Relaxed surfaces of PbAl7Cu24 (Fm-3m)

Miller indices refer to the conventional cell with roughly a = 11.7 Å. A slab's termination, or an adsorbate's site, needn't be the most stable one. Unless it was free, the lattice is the bulk crystal's, which may come from another functional.

A (110) slab (21 Al, 72 Cu and 3 Pb atoms), relaxed in r2SCAN with the first 32 atoms held:
96
Lattice="8.2618 0 0 0 11.684 0 0 0 24.8405" pbc="T T F"
Cu 4.131 4.316 11.341
Cu 4.131 7.368 11.341
Cu 4.131 1.467 11.425
Al 2.065 2.921 11.434
Al 6.196 2.921 11.434
Cu 0 4.375 11.444
Cu 2.031 5.842 11.399
Cu 6.231 5.842 11.399
Cu 0 7.309 11.444
Al 2.065 8.763 11.434
Al 6.196 8.763 11.434
Cu 4.131 10.217 11.425
Cu 2.1 0 11.469
Cu 6.162 0 11.469
Cu 0 1.526 11.527
Cu 0 10.158 11.527
Al 0 0 13.5
Al 4.131 0 13.5
Cu 2.056 1.467 13.5
Cu 6.206 1.467 13.5
Cu 0 2.921 13.5
Cu 4.131 2.872 13.5
Cu 1.972 4.316 13.5
Cu 6.29 4.316 13.5
Al 0 5.842 13.5
Pb 4.131 5.842 13.5
Cu 1.972 7.368 13.5
Cu 6.29 7.368 13.5
Cu 0 8.763 13.5
Cu 4.131 8.812 13.5
Cu 2.056 10.217 13.5
Cu 6.206 10.217 13.5
Cu 0 1.728 7.218
Al 2.108 2.999 7.235
Al 6.154 2.999 7.235
Al 2.108 8.685 7.235
Al 6.154 8.685 7.235
Cu 0 9.956 7.218
Cu 4.131 4.442 7.306
Cu 4.131 7.242 7.306
Cu 2.124 0 7.399
Cu 6.138 0 7.399
Cu 4.131 1.525 7.373
Cu 0 4.349 7.38
Cu 2.046 5.842 7.433
Cu 6.216 5.842 7.433
Cu 0 7.335 7.38
Cu 4.131 10.159 7.373
Pb 0 0 9.259
Al 4.131 0 9.349
Al 4.131 5.842 9.34
Cu 2.165 1.581 9.366
Cu 6.097 1.581 9.366
Cu 4.131 2.991 9.357
Cu 2.056 4.354 9.404
Cu 6.205 4.354 9.404
Al 0 5.842 9.355
Cu 2.056 7.33 9.404
Cu 6.205 7.33 9.404
Cu 4.131 8.693 9.357
Cu 2.165 10.103 9.366
Cu 6.097 10.103 9.366
Cu 0 2.952 9.459
Cu 0 8.732 9.459
Cu 2.112 0 15.478
Cu 6.15 0 15.478
Cu 4.131 1.471 15.541
Cu 0 4.448 15.513
Cu 2.062 5.842 15.504
Cu 6.2 5.842 15.504
Cu 0 7.236 15.513
Cu 4.131 10.213 15.541
Cu 0 1.328 15.626
Al 2.015 2.906 15.563
Al 6.246 2.906 15.563
Al 2.015 8.778 15.563
Al 6.246 8.778 15.563
Cu 0 10.356 15.626
Cu 4.131 4.304 15.673
Cu 4.131 7.38 15.673
Cu 2.086 1.453 17.518
Cu 6.176 1.453 17.518
Cu 0 2.995 17.457
Cu 2.084 4.422 17.534
Cu 6.178 4.422 17.534
Cu 2.084 7.262 17.534
Cu 6.178 7.262 17.534
Cu 0 8.689 17.457
Cu 2.086 10.231 17.518
Cu 6.176 10.231 17.518
Al 4.131 0 17.606
Cu 4.131 2.868 17.586
Cu 4.131 8.816 17.586
Al 0 5.842 17.661
Al 4.131 5.842 17.694
Pb 0 0 18.398

A (111) slab (14 Al, 48 Cu and 2 Pb atoms), relaxed in r2SCAN with the first 24 atoms held:
64
Lattice="8.2618 0 0 -4.1309 7.155 0 0 0 27.9115" pbc="T T F"
Cu 2.159 1.246 12.193
Cu 6.103 1.246 12.193
Cu 4.131 4.662 12.193
Cu 0 4.77 12.243
Pb 0 0 13.074
Al 4.131 0 13.074
Al -2.065 3.577 13.074
Al 2.065 3.577 13.074
Cu 4.131 2.385 13.906
Cu 0 2.493 13.956
Cu -1.972 5.909 13.956
Cu 1.972 5.909 13.956
Cu 2.1 1.213 14.789
Cu 6.162 1.213 14.789
Cu 4.131 4.73 14.789
Cu 0 4.77 14.761
Cu -2.056 3.583 15.6
Cu 2.056 3.583 15.6
Cu 0 7.144 15.6
Cu 0 0 15.718
Al 0 2.385 16.447
Al 4.131 2.385 16.447
Al -2.065 5.962 16.447
Al 2.065 5.962 16.447
Cu 2.066 1.057 7.483
Cu 6.196 1.057 7.483
Cu 4.131 6.936 8.015
Cu 0 6.97 8.155
Cu 2.054 3.474 8.258
Cu 6.208 3.474 8.258
Cu 4.131 2.189 8.597
Cu 0 2.148 8.67
Cu -2.075 5.935 8.957
Cu 2.075 5.935 8.957
Al 0 4.627 9.423
Al 4.131 4.598 9.4
Al 2.088 1.215 9.802
Al 6.174 1.215 9.802
Cu 4.131 7.008 10.4
Cu -2.06 3.659 10.647
Cu 2.06 3.659 10.647
Cu 0 7.045 10.586
Cu 4.131 2.363 11.21
Cu 0 2.375 11.255
Cu -2.04 5.976 11.448
Cu 2.04 5.976 11.448
Cu 4.131 4.731 17.181
Cu 2.047 1.225 17.273
Cu 6.215 1.225 17.273
Cu 0 4.745 17.401
Cu 4.131 0.014 17.954
Cu 4.131 7.086 18.019
Cu 2.104 3.598 18.209
Cu 6.158 3.598 18.209
Cu 0 2.289 18.921
Cu 4.131 2.353 19.002
Cu -2.034 6.059 19.039
Cu 2.034 6.059 19.039
Al 4.131 4.758 19.615
Al 2.056 1.318 19.783
Al 6.206 1.318 19.783
Cu 0 0.011 20.34
Cu 4.131 0.124 20.316
Pb 0 4.558 20.325

A (331) slab (28 Al, 96 Cu and 4 Pb atoms), relaxed in r2SCAN with the first 44 atoms held:
128
Lattice="8.2618 0 0 4.1309 18.0062 0 0 0 25.1307" pbc="T T F"
Cu 8.262 14.258 10.79
Cu 1.972 5.148 10.911
Cu 6.29 5.148 10.911
Cu 4.131 14.224 10.903
Cu 4.131 3.743 11.242
Cu 8.262 3.791 11.231
Cu 6.162 12.786 11.197
Cu 10.362 12.786 11.197
Cu 8.262 11.287 11.49
Cu 2.056 2.376 11.564
Cu 6.206 2.376 11.564
Cu 4.131 11.368 11.577
Al 4.131 0.948 11.901
Al 8.262 0.948 11.901
Al 6.196 9.951 11.901
Al 10.327 9.951 11.901
Cu 8.262 8.534 12.225
Cu 6.187 17.526 12.237
Cu 10.337 17.526 12.237
Cu 4.131 8.615 12.312
Cu 2.031 7.116 12.605
Cu 6.231 7.116 12.605
Cu 4.131 16.111 12.571
Cu 8.262 16.159 12.56
Cu 8.262 5.677 12.898
Cu 6.103 14.753 12.891
Cu 10.421 14.753 12.891
Cu 4.131 5.643 13.012
Al 2.065 4.265 13.241
Al 6.196 4.265 13.241
Al 4.131 13.268 13.241
Pb 8.262 13.268 13.241
Cu 8.262 2.886 13.47
Cu 4.131 2.852 13.584
Cu 6.103 11.782 13.591
Cu 10.421 11.782 13.591
Cu 2.1 1.414 13.877
Cu 6.162 1.414 13.877
Cu 4.131 10.425 13.911
Cu 8.262 10.377 13.922
Cu 2.075 9.01 14.245
Cu 6.187 9.01 14.245
Cu 4.131 17.921 14.171
Cu 8.262 18.002 14.257
Pb 4.139 17.77 7.136
Cu 4.139 2.631 7.518
Cu 6.208 11.7 7.534
Cu 10.331 11.701 7.532
Cu 8.27 10.287 7.644
Cu 4.139 10.285 7.723
Cu 2.092 1.278 7.811
Cu 6.188 1.28 7.806
Al 2.074 8.931 7.85
Al 6.203 8.932 7.852
Al 8.272 17.909 7.867
Cu 4.138 7.607 7.984
Cu 8.268 7.649 8.254
Cu 6.216 16.599 8.33
Cu 10.324 16.599 8.332
Cu 4.137 4.888 8.391
Cu 1.999 6.23 8.578
Cu 6.273 6.232 8.579
Cu 8.27 15.262 8.58
Cu 4.137 15.178 8.654
Cu 6.226 13.845 8.9
Cu 10.31 13.843 8.904
Cu 8.266 4.74 8.967
Al 4.137 12.437 9.043
Al 8.266 12.392 9.032
Al 2.155 3.428 9.089
Al 6.117 3.425 9.091
Cu 8.266 1.959 9.368
Cu 4.129 1.794 9.677
Cu 6.169 10.841 9.674
Cu 10.355 10.84 9.673
Cu 8.26 9.49 9.933
Cu 2.037 0.476 10.044
Cu 6.226 0.48 10.042
Cu 4.131 9.443 9.994
Cu 4.131 17.147 10.138
Cu 1.97 8.142 10.262
Cu 6.291 8.141 10.265
Cu 8.264 17.091 10.262
Pb 4.131 6.584 10.468
Al 8.263 6.644 10.535
Al 6.172 15.667 10.576
Al 10.353 15.665 10.578
Al 10.359 16.566 14.55
Al 4.127 7.588 14.585
Al 8.261 7.576 14.557
Al 6.165 16.566 14.553
Cu 2.072 6.135 14.833
Cu 6.183 6.135 14.84
Cu 4.131 15.069 14.892
Cu 8.264 15.301 14.907
Cu 8.257 4.747 15.086
Cu 6.253 13.746 15.14
Cu 10.272 13.74 15.141
Cu 4.122 4.723 15.17
Cu 4.13 12.416 15.461
Cu 2.049 3.319 15.73
Cu 6.182 3.325 15.734
Al 4.114 1.871 15.951
Al 10.36 10.8 16.049
Cu 2.13 0.361 16.146
Cu 6.089 0.357 16.145
Al 6.122 10.789 16.059
Cu 8.238 12.09 16.052
Cu 8.239 9.418 16.2
Cu 4.104 9.366 16.305
Cu 2.032 8.012 16.475
Cu 6.179 8.017 16.479
Cu 4.109 16.931 16.459
Cu 8.236 17.014 16.571
Pb 8.242 1.718 16.767
Cu 8.235 6.693 16.835
Cu 6.167 15.612 16.837
Cu 10.307 15.611 16.833
Cu 4.105 6.711 16.872
Al 2.072 5.454 17.232
Al 6.135 5.457 17.241
Al 8.236 14.344 17.206
Al 4.104 14.307 17.327
Cu 4.104 4.019 17.367
Cu 8.233 4.251 17.4
Cu 6.165 12.959 17.379
Cu 10.302 12.959 17.386
Cu 4.103 11.546 17.598

A (100) slab (14 Al, 48 Cu and 2 Pb atoms), relaxed in r2SCAN with the first 32 atoms held:
64
Lattice="8.2618 0 0 0 8.2618 0 0 0 24.6367" pbc="T T F"
Cu 2.159 0 10.058
Cu 6.103 0 10.058
Cu 4.131 2.056 10.117
Cu 0 2.159 10.058
Cu 2.056 4.131 10.117
Cu 6.206 4.131 10.117
Cu 0 6.103 10.058
Cu 4.131 6.206 10.117
Pb 0 0 11.585
Al 4.131 0 11.585
Cu 2.1 2.1 11.585
Cu 6.162 2.1 11.585
Al 0 4.131 11.585
Al 4.131 4.131 11.585
Cu 2.1 6.162 11.585
Cu 6.162 6.162 11.585
Cu 2.159 0 13.111
Cu 6.103 0 13.111
Cu 4.131 2.056 13.052
Cu 0 2.159 13.111
Cu 2.056 4.131 13.052
Cu 6.206 4.131 13.052
Cu 0 6.103 13.111
Cu 4.131 6.206 13.052
Cu 4.131 0 14.506
Al 2.065 2.065 14.506
Al 6.196 2.065 14.506
Cu 0 4.131 14.506
Cu 4.131 4.131 14.457
Al 2.065 6.196 14.506
Al 6.196 6.196 14.506
Cu 0 0 14.555
Cu 2.03 0 7.296
Cu 6.232 0 7.296
Cu 0 2.03 7.296
Cu 4.131 2.124 7.295
Cu 2.124 4.131 7.295
Cu 6.138 4.131 7.295
Cu 4.131 6.138 7.295
Cu 0 6.232 7.296
Cu 0 0 8.639
Cu 4.131 0 8.562
Al 2.073 2.073 8.627
Al 6.189 2.073 8.627
Cu 0 4.131 8.562
Al 2.073 6.189 8.627
Al 6.189 6.189 8.627
Cu 4.131 4.131 8.71
Cu 2.074 0 15.921
Cu 6.188 0 15.921
Cu 0 2.074 15.921
Cu 0 6.188 15.921
Cu 4.131 2.152 15.976
Cu 2.152 4.131 15.976
Cu 6.11 4.131 15.976
Cu 4.131 6.11 15.976
Al 4.131 0 17.243
Al 0 4.131 17.243
Al 0 0 17.272
Cu 2.006 2.006 17.261
Cu 6.256 2.006 17.261
Cu 2.006 6.256 17.261
Cu 6.256 6.256 17.261
Pb 4.131 4.131 18.046
